Relaxed point defects in GaInO3 (C2/m)

Each is one defect in a periodic cell, named by the atoms that it adds and removes. Nearby atoms may have rearranged, and its site needn't be the most stable one. Unless it was free, the lattice is the bulk crystal's, which may come from another functional.

Ga in place of one O atom (Ga19In18O53, charge +5), loosely relaxed in r2SCAN+rVV10:
90
Lattice="0 9.6614 0 7.7169 4.8307 -5.851 -11.6602 0 -5.9103" pbc="T T T"
Ga -5.359 4.823 -10.562
Ga -5.379 8.077 -10.506
Ga -5.369 11.243 -10.522
O -4.495 6.455 -10.33
O -4.454 9.652 -10.26
O -4.496 12.869 -10.32
In -2.349 9.668 -9.96
In -2.387 6.432 -9.946
In -2.395 12.886 -9.918
O -6.673 4.859 -9.246
O -0.256 6.377 -9.211
O -6.699 8.057 -9.196
O -0.21 9.729 -9.239
O -6.673 11.241 -9.202
O -0.298 12.874 -9.18
O -2.466 4.855 -8.397
O -2.395 8.055 -8.397
O -2.482 11.232 -8.394
In -0.213 8.053 -7.978
In -6.741 3.226 -7.696
In -0.41 4.813 -7.696
In -6.786 6.433 -7.688
In -0.434 11.284 -7.745
In -6.823 9.665 -7.646
O 1.826 8.073 -7.391
O -4.649 3.205 -7.3
O 1.716 4.812 -7.336
O -4.672 6.463 -7.31
O -4.716 9.66 -7.29
Ga -3.806 8.077 -7.203
Ga 2.809 9.645 -7.19
O 1.692 11.178 -7.195
Ga -3.776 4.834 -7.083
Ga 2.653 6.417 -7.116
Ga -3.769 11.249 -7.055
Ga 2.62 12.854 -7.038
O -7.241 1.641 -6.438
O -0.729 3.192 -6.37
O -7.142 4.83 -6.416
O 5.724 4.83 -6.437
O -7.265 8.025 -6.432
O 5.648 11.177 -6.351
O -0.566 6.597 -6.297
O 5.516 8.122 -6.275
O -0.653 9.492 -6.336
O -9.654 3.212 -5.351
O -9.69 6.462 -5.359
O -3.147 8.151 -5.383
O -9.729 9.654 -5.373
O -3.196 4.858 -5.344
O 2.784 9.643 -5.311
Ga 0.837 9.837 -5.279
O -3.203 11.167 -5.286
O 3.296 12.869 -5.345
O 2.58 6.471 -5.249
Ga -1.296 8.005 -5.181
Ga 0.55 6.337 -4.798
Ga -6.711 1.635 -4.723
Ga -6.589 4.85 -4.696
Ga -6.773 8.012 -4.691
Ga -0.231 3.161 -4.616
O -5.893 9.642 -4.451
O -5.729 3.205 -4.365
O -5.725 6.484 -4.37
O 0.544 8.198 -4.37
O 0.78 11.32 -4.263
O 0.78 4.666 -4.233
In -3.581 3.204 -4.106
In -3.644 6.439 -4.053
In 2.928 4.759 -3.957
In -3.92 9.683 -4.003
In 2.912 8.061 -3.858
In 2.936 11.348 -3.916
O -1.488 6.811 -3.576
O -1.52 3.175 -3.273
O -3.599 4.853 -2.582
O -3.663 1.554 -2.493
O 2.8 3.237 -2.45
O 2.719 6.416 -2.516
O -3.75 8.087 -2.55
O 2.718 9.687 -2.506
In -1.546 4.796 -1.803
In -1.638 7.956 -1.711
In -1.612 1.727 -1.65
O 0.478 1.639 -1.454
O 0.474 8.052 -1.5
O 0.508 4.833 -1.429
Ga 1.456 3.226 -1.174
Ga 1.424 6.457 -1.175
Ga 1.381 9.673 -1.197

Ga in place of one O atom (Ga19In18O53, charge -1), loosely relaxed in r2SCAN+rVV10:
90
Lattice="0 9.6614 0 7.7169 4.8307 -5.851 -11.6602 0 -5.9103" pbc="T T T"
Ga -5.398 4.829 -10.539
Ga -5.378 8.068 -10.508
Ga -5.379 11.253 -10.504
O -4.51 6.441 -10.251
O -4.509 12.88 -10.254
O -4.489 9.66 -10.161
In -2.407 6.45 -9.936
In -2.371 9.66 -9.939
In -2.406 12.872 -9.936
O -6.724 4.829 -9.233
O -0.385 6.538 -9.208
O -6.708 8.069 -9.202
O -0.301 9.659 -9.189
O -6.709 11.252 -9.199
O -0.382 12.784 -9.21
O -2.512 4.831 -8.409
O -2.539 8.08 -8.432
O -2.535 11.243 -8.432
In -0.375 4.828 -7.807
In -6.85 3.227 -7.708
O 1.895 4.823 -7.659
In -6.85 6.431 -7.714
In -0.428 8.057 -7.663
In -0.421 11.261 -7.671
In -6.87 9.661 -7.634
O -4.742 3.238 -7.357
O -4.744 6.429 -7.353
O 1.729 8.067 -7.399
O 1.731 11.249 -7.394
O -4.746 9.665 -7.164
Ga -3.796 4.834 -7.058
Ga 2.714 6.506 -7.128
Ga -3.813 8.026 -7.091
Ga 2.665 9.657 -7.141
Ga -3.811 11.304 -7.093
Ga 2.716 12.809 -7.124
O -7.313 1.655 -6.413
O -0.54 3.272 -6.435
O -7.364 4.831 -6.447
O 5.765 4.828 -6.374
O -0.531 6.381 -6.433
O -7.328 8.002 -6.423
O 5.786 8.087 -6.336
O -0.724 9.661 -6.331
O 5.786 11.231 -6.334
O -2.896 7.843 -5.519
O -2.899 11.48 -5.518
O -9.755 3.224 -5.391
O -9.757 6.435 -5.389
O 3.192 6.419 -5.376
O -9.774 9.661 -5.377
O 3.175 9.659 -5.377
O 3.195 12.897 -5.373
O -3.18 4.831 -5.35
Ga -6.679 1.728 -4.659
Ga -0.17 3.233 -4.661
Ga -6.752 4.834 -4.713
Ga -0.169 6.422 -4.656
Ga -6.681 7.945 -4.674
Ga -0.001 9.658 -4.641
O -5.735 3.347 -4.522
O -5.74 6.324 -4.514
O 0.754 4.826 -4.386
O 0.791 8.014 -4.41
In -3.117 9.66 -4.401
O 0.79 11.304 -4.41
In -3.641 3.198 -4.069
In 2.841 4.828 -4.051
In -3.644 6.462 -4.07
In 2.89 8.043 -4.061
In 2.889 11.274 -4.059
Ga -5.432 9.666 -3.861
O -1.455 3.228 -3.337
O -1.457 6.431 -3.336
O -1.318 9.658 -3.309
O 2.724 3.216 -2.566
O -3.707 4.829 -2.565
O 2.721 6.438 -2.569
O 2.72 9.659 -2.552
O -3.599 1.809 -2.437
O -3.602 7.849 -2.438
In -1.589 1.638 -1.793
In -1.616 4.829 -1.85
In -1.59 8.019 -1.792
O 0.52 1.613 -1.483
O 0.511 4.828 -1.484
O 0.52 8.043 -1.483
Ga 1.423 3.224 -1.234
Ga 1.424 6.432 -1.233
Ga 1.413 9.658 -1.223

Ga in place of one O atom (Ga19In18O53, charge -3), loosely relaxed in r2SCAN+rVV10:
90
Lattice="0 9.6614 0 7.7169 4.8307 -5.851 -11.6602 0 -5.9103" pbc="T T T"
Ga -5.34 8.053 -10.517
Ga -5.346 11.251 -10.513
Ga -5.349 4.825 -10.427
O -4.432 6.454 -10.259
O -4.417 9.654 -10.29
O -4.436 12.849 -10.269
In -2.304 12.87 -10.053
In -2.304 6.414 -10.009
In -2.311 9.635 -9.934
O -6.681 4.811 -9.15
O -0.229 6.407 -9.22
O -6.678 8.059 -9.215
O -0.249 9.645 -9.212
O -6.677 11.234 -9.21
O -0.234 12.889 -9.225
O -2.477 4.81 -8.497
O -2.477 8.025 -8.456
O -2.483 11.273 -8.468
In -6.823 3.22 -7.669
In -0.393 4.812 -7.698
In -6.805 6.418 -7.676
In -0.4 8.009 -7.705
In -6.856 9.646 -7.671
In -0.4 11.292 -7.711
O -4.718 3.24 -7.45
O -4.726 9.649 -7.453
O -4.705 6.413 -7.435
O 1.698 8.019 -7.41
O 1.712 11.277 -7.431
O 1.704 4.808 -7.245
Ga -3.821 8.035 -7.163
Ga 2.578 9.644 -7.203
Ga -3.835 11.279 -7.186
Ga -3.768 4.822 -7.147
Ga 2.637 12.849 -7.056
Ga 2.604 6.44 -7.044
O -0.514 9.653 -6.472
O -7.154 1.6 -6.381
O -0.87 3.227 -6.411
O -7.228 4.822 -6.391
O -0.841 6.402 -6.417
O -7.164 8.034 -6.38
O 5.65 8.132 -6.3
O 5.655 11.163 -6.299
O 5.571 4.836 -6.139
O -9.697 9.665 -5.479
O -9.605 3.22 -5.392
O -3.315 4.827 -5.394
O -9.532 6.369 -5.366
O 3.368 6.419 -5.379
O -3.342 8.02 -5.428
O -3.416 11.302 -5.439
O 3.394 12.866 -5.383
O 2.711 9.645 -5.347
Ga 0.524 9.679 -4.935
Ga -0.231 3.247 -4.672
Ga -6.663 4.825 -4.665
Ga -0.216 6.381 -4.675
O 0.986 11.567 -4.68
Ga -6.577 1.601 -4.64
O 0.959 7.757 -4.627
Ga -6.579 8.043 -4.641
O -5.737 3.237 -4.43
O 0.765 4.81 -4.425
O -5.727 6.412 -4.445
O -5.692 9.651 -4.386
In -3.603 3.211 -4.074
In 2.886 4.806 -4.12
In -3.594 6.444 -4.063
In -3.536 9.666 -4.065
In 2.928 7.971 -4.024
In 2.937 11.317 -4.029
O -1.536 3.294 -3.371
O -1.538 6.276 -3.402
Ga -1.087 9.608 -3.378
O -3.866 7.965 -2.565
O 2.746 9.646 -2.557
O -3.87 1.702 -2.534
O 2.789 3.239 -2.529
O -3.751 4.817 -2.542
O 2.808 6.369 -2.536
In -1.587 4.815 -1.851
In -1.784 1.613 -1.65
In -1.673 8.004 -1.627
O 0.507 1.653 -1.411
O 0.536 4.799 -1.436
O 0.605 7.907 -1.269
Ga 1.295 9.624 -1.327
Ga 1.461 3.2 -1.217
Ga 1.527 6.35 -1.19

Ga in place of one O atom (Ga19In18O53, charge +2, atomic moments summing to 0.7 μB), loosely relaxed in r2SCAN+rVV10:
90
Lattice="0 9.6614 0 7.7169 4.8307 -5.851 -11.6602 0 -5.9103" pbc="T T T"
Ga -5.322 8.029 -10.562
Ga -5.322 11.293 -10.564
Ga -5.426 4.83 -10.536
O -4.428 6.401 -10.311
O -4.427 12.921 -10.314
O -4.469 9.661 -10.2
In -2.325 9.66 -9.961
In -2.375 6.458 -9.814
In -2.379 12.86 -9.808
O -6.71 4.831 -9.192
O -0.234 6.44 -9.163
O -6.654 7.991 -9.236
O -0.25 9.663 -9.196
O -6.653 11.335 -9.236
O -0.239 12.889 -9.171
O -2.509 4.827 -8.384
O -2.462 8.066 -8.405
O -2.461 11.253 -8.402
In -6.638 9.662 -7.946
In -6.874 3.207 -7.68
In -6.875 6.456 -7.681
In -0.343 11.265 -7.652
In -0.368 4.833 -7.617
In -0.344 8.06 -7.649
O -4.754 3.184 -7.364
O -4.756 6.471 -7.363
O 1.773 8.052 -7.373
O 1.773 11.272 -7.375
O 1.747 4.83 -7.348
O -4.67 9.658 -7.291
Ga -3.88 4.829 -7.09
Ga 2.664 6.432 -7.095
Ga -3.76 8.039 -7.077
Ga 2.691 9.662 -7.123
Ga -3.759 11.277 -7.073
Ga 2.665 12.892 -7.096
O -0.733 3.209 -6.361
O -7.238 4.832 -6.396
O 5.71 4.829 -6.367
O -0.737 6.454 -6.359
O 5.75 8.061 -6.363
O -0.765 9.664 -6.381
O 5.747 11.259 -6.363
O -7.33 1.405 -6.326
O -7.328 8.256 -6.326
Ga -8.65 9.662 -5.834
O -9.725 3.154 -5.377
O -3.273 4.829 -5.383
O 3.249 6.408 -5.365
O -9.729 6.508 -5.375
O -3.217 8.04 -5.351
O 3.291 9.662 -5.407
O 3.249 12.915 -5.366
O -3.214 11.282 -5.349
Ga -6.657 4.831 -4.656
Ga -0.181 9.663 -4.657
Ga -6.578 1.613 -4.574
Ga -0.169 3.211 -4.621
Ga -0.169 6.45 -4.621
Ga -6.574 8.051 -4.576
O -5.721 3.227 -4.479
O -5.721 6.437 -4.476
O 0.736 4.831 -4.358
O 0.757 8.065 -4.403
O -5.685 9.663 -4.377
O 0.758 11.26 -4.401
In -3.586 3.229 -4.062
In -3.585 6.431 -4.065
In 2.89 8.04 -4.144
In -3.556 9.661 -4.065
In 2.891 11.284 -4.143
In 2.848 4.831 -4.03
O -1.499 3.221 -3.322
O -1.501 6.438 -3.323
O -1.477 9.661 -3.315
O 2.81 9.662 -2.688
O -3.742 1.612 -2.567
O -3.71 4.83 -2.579
O -3.742 8.048 -2.569
O 2.74 3.182 -2.523
O 2.739 6.478 -2.523
In -1.681 1.616 -1.812
In -1.604 4.83 -1.83
In -1.684 8.043 -1.813
Ga 1.276 9.652 -1.592
O 0.447 1.624 -1.544
O 0.442 8.023 -1.55
O 0.516 4.826 -1.426
Ga 1.398 3.204 -1.226
Ga 1.398 6.448 -1.225

Ga in place of one O atom (Ga19In18O53, charge +4, atomic moments summing to 0.7 μB), loosely relaxed in r2SCAN+rVV10:
90
Lattice="0 9.6614 0 7.7169 4.8307 -5.851 -11.6602 0 -5.9103" pbc="T T T"
Ga -5.44 4.826 -10.529
Ga -5.314 8.041 -10.538
Ga -5.313 11.277 -10.538
O -4.462 6.402 -10.28
O -4.459 12.915 -10.28
O -4.472 9.659 -10.098
In -2.301 9.66 -9.967
In -2.417 6.476 -9.821
In -2.413 12.846 -9.828
O -6.721 4.829 -9.184
O -0.297 6.379 -9.239
O -6.658 8.031 -9.21
O -0.213 9.663 -9.248
O -6.659 11.293 -9.21
O -0.297 12.948 -9.241
O -2.523 4.829 -8.429
O -2.421 8.058 -8.403
O -2.421 11.267 -8.407
In -6.34 9.662 -7.937
In -0.289 8.038 -7.759
In -0.29 11.287 -7.76
In -6.847 3.213 -7.697
In -6.846 6.45 -7.698
In -0.381 4.832 -7.602
O 1.743 4.831 -7.401
O -4.71 3.152 -7.315
O -4.709 6.512 -7.317
O 1.791 8.063 -7.337
O 1.791 11.259 -7.341
O -4.489 9.663 -7.152
Ga -3.88 4.833 -7.084
Ga 2.651 6.422 -7.083
Ga 2.723 9.662 -7.08
Ga 2.649 12.901 -7.083
Ga -3.611 8.018 -6.99
Ga -3.61 11.31 -6.992
Ga -8.763 9.66 -6.494
O -0.835 9.663 -6.537
O -7.385 1.373 -6.43
O -0.641 3.166 -6.356
O -7.193 4.833 -6.417
O -0.646 6.498 -6.356
O -7.379 8.292 -6.43
O 5.613 4.827 -6.33
O 5.716 8.109 -6.315
O 5.715 11.205 -6.314
O -9.724 3.143 -5.373
O -3.26 4.832 -5.369
O -9.722 6.512 -5.375
O 3.203 6.409 -5.345
O -3.062 8.065 -5.258
O 3.267 9.66 -5.325
O -3.06 11.258 -5.26
O 3.197 12.908 -5.344
Ga -0.343 9.664 -4.849
Ga -6.658 1.594 -4.658
Ga -6.603 4.837 -4.687
Ga -6.655 8.083 -4.656
Ga -0.161 3.184 -4.587
Ga -0.162 6.48 -4.587
O -5.737 3.181 -4.488
O -5.737 6.493 -4.489
O -5.719 9.67 -4.475
O 0.712 4.832 -4.338
O 0.725 8.193 -4.254
O 0.725 11.133 -4.255
In 2.917 8.027 -4.099
In 2.913 11.291 -4.097
In -3.587 3.223 -4.037
In 2.821 4.829 -4.006
In -3.587 6.438 -4.036
In -3.638 9.662 -4.011
O -1.477 3.191 -3.276
O -1.478 6.466 -3.277
O -1.247 9.657 -3.173
O -3.701 4.829 -2.56
O -3.728 1.593 -2.54
O 2.737 3.162 -2.519
O 2.737 6.494 -2.521
O -3.73 8.068 -2.54
Ga 0.698 9.649 -2.461
O 2.631 9.657 -2.474
In -1.565 4.828 -1.836
In -1.706 1.646 -1.703
In -1.711 8.007 -1.702
O 0.476 1.526 -1.393
O 0.541 4.824 -1.398
O 0.469 8.115 -1.395
Ga 1.385 3.16 -1.223
Ga 1.386 6.488 -1.224

Ga in place of one O atom (Ga19In18O53, charge -2, atomic moments summing to 0.7 μB), loosely relaxed in r2SCAN+rVV10:
90
Lattice="0 9.6614 0 7.7169 4.8307 -5.851 -11.6602 0 -5.9103" pbc="T T T"
Ga -5.331 8.051 -10.509
Ga -5.339 11.245 -10.509
Ga -5.354 4.813 -10.41
O -4.44 6.444 -10.269
O -4.416 9.65 -10.284
O -4.439 12.846 -10.261
In -2.314 6.416 -10.002
In -2.307 9.648 -9.951
In -2.314 12.875 -10.007
O -0.236 6.406 -9.218
O -6.67 8.057 -9.211
O -0.247 9.649 -9.222
O -6.676 11.235 -9.21
O -0.238 12.887 -9.218
O -6.698 4.816 -9.15
O -2.475 4.815 -8.478
O -2.475 8.028 -8.464
O -2.474 11.265 -8.462
In -6.819 3.218 -7.668
In -0.387 4.816 -7.691
In -6.819 6.416 -7.668
In -0.395 8.005 -7.716
In -6.843 9.647 -7.672
In -0.392 11.288 -7.71
O -4.71 3.231 -7.43
O -4.71 6.401 -7.43
O 1.72 8.005 -7.427
O -4.717 9.646 -7.432
O 1.726 11.267 -7.442
O 1.717 4.803 -7.256
Ga -3.817 8.022 -7.171
Ga 2.59 9.634 -7.214
Ga -3.818 11.272 -7.172
Ga -3.768 4.816 -7.13
Ga 2.626 6.429 -7.046
Ga 2.628 12.839 -7.04
O -0.487 9.644 -6.475
O -7.171 1.599 -6.385
O -0.851 3.224 -6.411
O -7.231 4.817 -6.384
O -0.837 6.408 -6.41
O -7.178 8.036 -6.386
O 5.665 8.128 -6.297
O 5.673 11.167 -6.303
O 5.615 4.803 -6.154
O -9.716 9.648 -5.47
O -9.623 3.22 -5.391
O -3.289 4.815 -5.377
O -9.62 6.411 -5.399
O 3.385 6.404 -5.377
O -3.345 7.999 -5.43
O 2.708 9.645 -5.351
O -3.363 11.288 -5.428
O 3.383 12.876 -5.372
Ga 0.574 9.649 -4.951
Ga -0.221 3.243 -4.675
Ga -6.65 4.821 -4.664
Ga -0.219 6.396 -4.673
O 0.981 11.553 -4.665
Ga -6.599 1.606 -4.647
O 0.977 7.752 -4.626
Ga -6.604 8.036 -4.649
O -5.726 3.226 -4.433
O 0.743 4.818 -4.417
O -5.725 6.416 -4.443
O -5.716 9.648 -4.387
In -3.596 3.193 -4.068
In 2.865 4.812 -4.098
In -3.597 6.434 -4.067
In -3.599 9.642 -4.076
In 2.95 7.967 -4.027
In 2.939 11.322 -4.017
Ga -1.126 9.656 -3.479
O -1.52 3.26 -3.357
O -1.519 6.377 -3.35
O 2.745 9.642 -2.558
O -3.823 1.677 -2.526
O 2.784 3.247 -2.524
O -3.728 4.812 -2.547
O 2.783 6.387 -2.527
O -3.824 7.95 -2.524
In -1.588 4.814 -1.852
In -1.741 1.606 -1.616
In -1.733 8.023 -1.635
O 0.521 4.814 -1.455
O 0.513 1.664 -1.425
O 0.503 7.966 -1.403
Ga 1.316 9.644 -1.313
Ga 1.457 3.223 -1.215
Ga 1.454 6.405 -1.223

In in place of one O atom (Ga18In19O53, charge +1), relaxed in r2SCAN+rVV10:
90
Lattice="0 9.6614 0 7.7169 4.8307 -5.851 -11.6602 0 -5.9103" pbc="T T T"
Ga -5.331 8.037 -10.567
Ga -5.333 11.287 -10.568
Ga -5.443 4.835 -10.544
O -4.457 6.407 -10.315
O -4.457 12.92 -10.324
O -4.466 9.663 -10.215
In -2.321 9.658 -9.982
In -2.41 6.441 -9.75
In -2.426 12.87 -9.74
O -6.714 4.83 -9.188
O -6.651 7.992 -9.239
O -0.254 9.664 -9.203
O -6.648 11.334 -9.238
O -0.212 12.87 -9.161
O -0.194 6.466 -9.135
O -2.47 8.078 -8.401
O -2.47 11.234 -8.395
O -2.5 4.817 -8.282
In -6.673 9.661 -7.931
In -6.868 3.206 -7.68
In -6.866 6.455 -7.681
In -0.341 11.266 -7.654
In -0.363 4.835 -7.617
In -0.34 8.062 -7.645
O -4.747 3.185 -7.363
O -4.745 6.461 -7.361
O 1.781 8.056 -7.365
O 1.778 11.27 -7.37
O 1.749 4.831 -7.336
O -4.683 9.656 -7.305
Ga 2.662 6.432 -7.091
Ga -3.775 8.042 -7.077
Ga 2.702 9.663 -7.13
Ga -3.776 11.266 -7.072
Ga 2.661 12.892 -7.091
Ga -3.885 4.823 -7.04
O -0.726 3.208 -6.359
O -7.234 4.831 -6.389
O 5.688 4.83 -6.373
O -0.735 6.457 -6.351
O 5.736 8.066 -6.367
O -0.78 9.667 -6.387
O 5.724 11.252 -6.364
O -7.221 1.469 -6.343
O -7.214 8.188 -6.345
In -8.782 9.66 -5.74
O -9.748 3.134 -5.376
O 3.254 6.397 -5.363
O -9.759 6.532 -5.369
O -3.224 8.038 -5.353
O 3.328 9.665 -5.434
O 3.253 12.926 -5.364
O -3.257 4.826 -5.35
O -3.22 11.282 -5.35
Ga -6.652 4.829 -4.652
Ga -0.182 9.669 -4.667
Ga -6.554 1.624 -4.568
Ga -0.168 3.211 -4.62
Ga -0.168 6.46 -4.615
Ga -6.547 8.037 -4.574
O -5.701 3.241 -4.456
O -5.701 6.418 -4.452
O 0.733 4.834 -4.351
O 0.765 8.074 -4.44
O -5.676 9.662 -4.358
O 0.765 11.261 -4.442
In 2.903 8.043 -4.166
In 2.901 11.282 -4.162
In -3.578 6.43 -4.055
In -3.554 9.66 -4.068
In -3.579 3.226 -4.05
In 2.84 4.831 -4.012
O -1.502 3.224 -3.328
O -1.508 6.433 -3.329
O -1.482 9.661 -3.326
O 2.81 9.663 -2.774
O -3.744 1.608 -2.564
O -3.697 4.83 -2.575
O -3.748 8.051 -2.567
O 2.741 3.182 -2.521
O 2.741 6.477 -2.519
In -1.686 1.618 -1.813
In -1.593 4.83 -1.832
In -1.699 8.039 -1.811
O 0.399 7.979 -1.658
O 0.419 1.644 -1.648
Ga 1.262 9.634 -1.638
O 0.519 4.821 -1.419
Ga 1.385 3.182 -1.232
Ga 1.385 6.46 -1.229

In in place of one O atom (Ga18In19O53, charge +3), loosely relaxed in r2SCAN+rVV10:
90
Lattice="0 9.6614 0 7.7169 4.8307 -5.851 -11.6602 0 -5.9103" pbc="T T T"
Ga -5.436 4.829 -10.507
Ga -5.311 8.052 -10.503
Ga -5.309 11.268 -10.502
O -4.472 6.407 -10.258
O -4.47 12.914 -10.256
O -4.448 9.66 -10.127
In -2.304 9.66 -9.975
In -2.398 6.434 -9.837
In -2.396 12.886 -9.838
O -0.211 9.66 -9.265
O -6.729 4.829 -9.174
O -0.254 6.392 -9.216
O -6.658 8.05 -9.193
O -6.657 11.274 -9.194
O -0.254 12.931 -9.219
O -2.483 4.828 -8.355
O -2.424 8.039 -8.426
O -2.424 11.282 -8.426
In -0.289 8.031 -7.785
In -6.503 9.661 -7.81
In -0.288 11.293 -7.788
In -6.835 3.201 -7.678
In -6.835 6.459 -7.68
In -0.371 4.831 -7.598
O 1.758 4.829 -7.405
O -4.695 3.162 -7.291
O -4.696 6.491 -7.293
O 1.789 8.067 -7.328
O 1.789 11.251 -7.33
O -4.541 9.658 -7.208
Ga -3.851 4.828 -7.056
Ga 2.65 6.426 -7.084
Ga 2.728 9.66 -7.087
Ga 2.649 12.892 -7.085
Ga -3.639 8.032 -7.023
Ga -3.636 11.283 -7.021
O -0.874 9.663 -6.591
O -7.339 1.464 -6.421
O -0.611 3.155 -6.35
O -7.172 4.831 -6.409
O -7.334 8.193 -6.423
O 5.63 4.828 -6.32
O -0.616 6.506 -6.349
O 5.75 8.096 -6.304
In -9.212 9.661 -6.28
O 5.754 11.221 -6.302
O -9.752 3.15 -5.386
O -9.756 6.508 -5.386
O 3.3 9.659 -5.35
O -3.228 4.829 -5.34
O 3.184 6.414 -5.341
O -3.059 8.074 -5.283
O -3.055 11.243 -5.281
O 3.179 12.905 -5.341
Ga -0.434 9.664 -4.901
Ga -6.645 1.597 -4.674
Ga -6.577 4.833 -4.684
Ga -6.643 8.067 -4.677
Ga -0.153 3.179 -4.585
Ga -0.153 6.483 -4.585
O -5.714 9.663 -4.472
O -5.712 3.186 -4.443
O -5.711 6.479 -4.441
O 0.714 4.832 -4.339
O 0.703 8.227 -4.282
O 0.704 11.099 -4.28
In 2.947 8.041 -4.1
In 2.947 11.278 -4.1
In -3.57 3.213 -4.04
In 2.827 4.829 -3.997
In -3.57 6.444 -4.039
In -3.648 9.659 -4.009
O -1.462 3.182 -3.265
O -1.462 6.476 -3.265
O -1.299 9.658 -3.207
O -3.681 4.828 -2.553
Ga 0.697 9.657 -2.632
O 2.627 9.66 -2.56
O -3.718 1.596 -2.532
O 2.724 3.163 -2.534
O 2.723 6.494 -2.535
O -3.717 8.061 -2.531
In -1.574 4.828 -1.816
In -1.692 1.641 -1.692
In -1.691 8.015 -1.691
O 0.513 1.493 -1.442
O 0.53 4.827 -1.429
O 0.512 8.16 -1.443
Ga 1.385 3.172 -1.235
Ga 1.385 6.482 -1.235

In in place of one O atom (Ga18In19O53, charge +5), loosely relaxed in r2SCAN+rVV10:
90
Lattice="0 9.6614 0 7.7169 4.8307 -5.851 -11.6602 0 -5.9103" pbc="T T T"
Ga -5.456 4.832 -10.503
Ga -5.292 8.059 -10.504
Ga -5.29 11.265 -10.503
O -4.459 6.394 -10.287
O -4.456 12.931 -10.29
O -4.434 9.661 -10.081
In -2.285 9.662 -9.961
In -2.487 6.532 -9.675
In -2.485 12.792 -9.676
O -0.205 9.661 -9.262
O -6.73 4.829 -9.173
O -0.349 6.365 -9.245
O -6.641 8.029 -9.2
O -6.64 11.293 -9.202
O -0.349 12.956 -9.248
O -2.535 4.83 -8.383
O -2.435 8.112 -8.346
O -2.436 11.213 -8.347
In -6.483 9.661 -7.867
In -0.275 8.035 -7.773
In -0.273 11.289 -7.775
In -6.853 3.202 -7.693
In -6.851 6.457 -7.695
In -0.378 4.831 -7.588
O 1.747 4.829 -7.441
O 1.796 8.061 -7.353
O 1.798 11.258 -7.356
O -4.705 3.143 -7.306
O -4.703 6.513 -7.307
Ga 2.646 6.418 -7.095
O -4.596 9.659 -7.115
Ga 2.737 9.659 -7.126
Ga 2.648 12.902 -7.097
Ga -3.899 4.827 -7.039
Ga -3.656 8.054 -6.954
Ga -3.657 11.265 -6.955
In -9.214 9.646 -6.57
O -0.872 9.664 -6.601
O -7.496 1.395 -6.423
O -0.626 3.154 -6.356
O -7.202 4.83 -6.42
O -0.633 6.506 -6.356
O -7.491 8.26 -6.423
O 5.662 4.829 -6.326
O 5.834 8.09 -6.318
O 5.84 11.228 -6.318
O 3.208 6.385 -5.363
O 3.361 9.659 -5.415
O 3.203 12.934 -5.363
O -9.739 3.105 -5.326
O -3.251 4.829 -5.339
O -9.743 6.557 -5.329
O -3.036 8.096 -5.235
O -3.035 11.223 -5.236
Ga -0.515 9.663 -4.905
Ga -6.72 1.592 -4.688
Ga -6.585 4.832 -4.697
Ga -6.716 8.069 -4.685
Ga -0.151 3.175 -4.59
Ga -0.153 6.488 -4.591
O -5.744 3.158 -4.49
O -5.741 6.504 -4.488
O -5.788 9.662 -4.479
O 0.703 4.832 -4.343
O 0.689 8.238 -4.287
O 0.692 11.086 -4.28
In 2.968 8.031 -4.18
In 2.971 11.288 -4.18
In -3.576 3.208 -4.028
In 2.81 4.829 -3.991
In -3.574 6.45 -4.026
In -3.732 9.66 -3.984
O -1.43 3.158 -3.241
O -1.429 6.499 -3.24
O -1.248 9.66 -3.152
Ga 0.726 9.664 -2.746
O 2.678 9.658 -2.742
O -3.655 4.828 -2.573
O -3.712 1.595 -2.526
O 2.728 3.151 -2.546
O 2.728 6.505 -2.546
O -3.708 8.065 -2.525
In -1.525 4.828 -1.831
In -1.683 1.629 -1.69
In -1.676 8.029 -1.688
O 0.589 4.823 -1.374
O 0.741 1.37 -1.324
O 0.734 8.276 -1.336
Ga 1.452 3.17 -1.193
Ga 1.447 6.478 -1.197
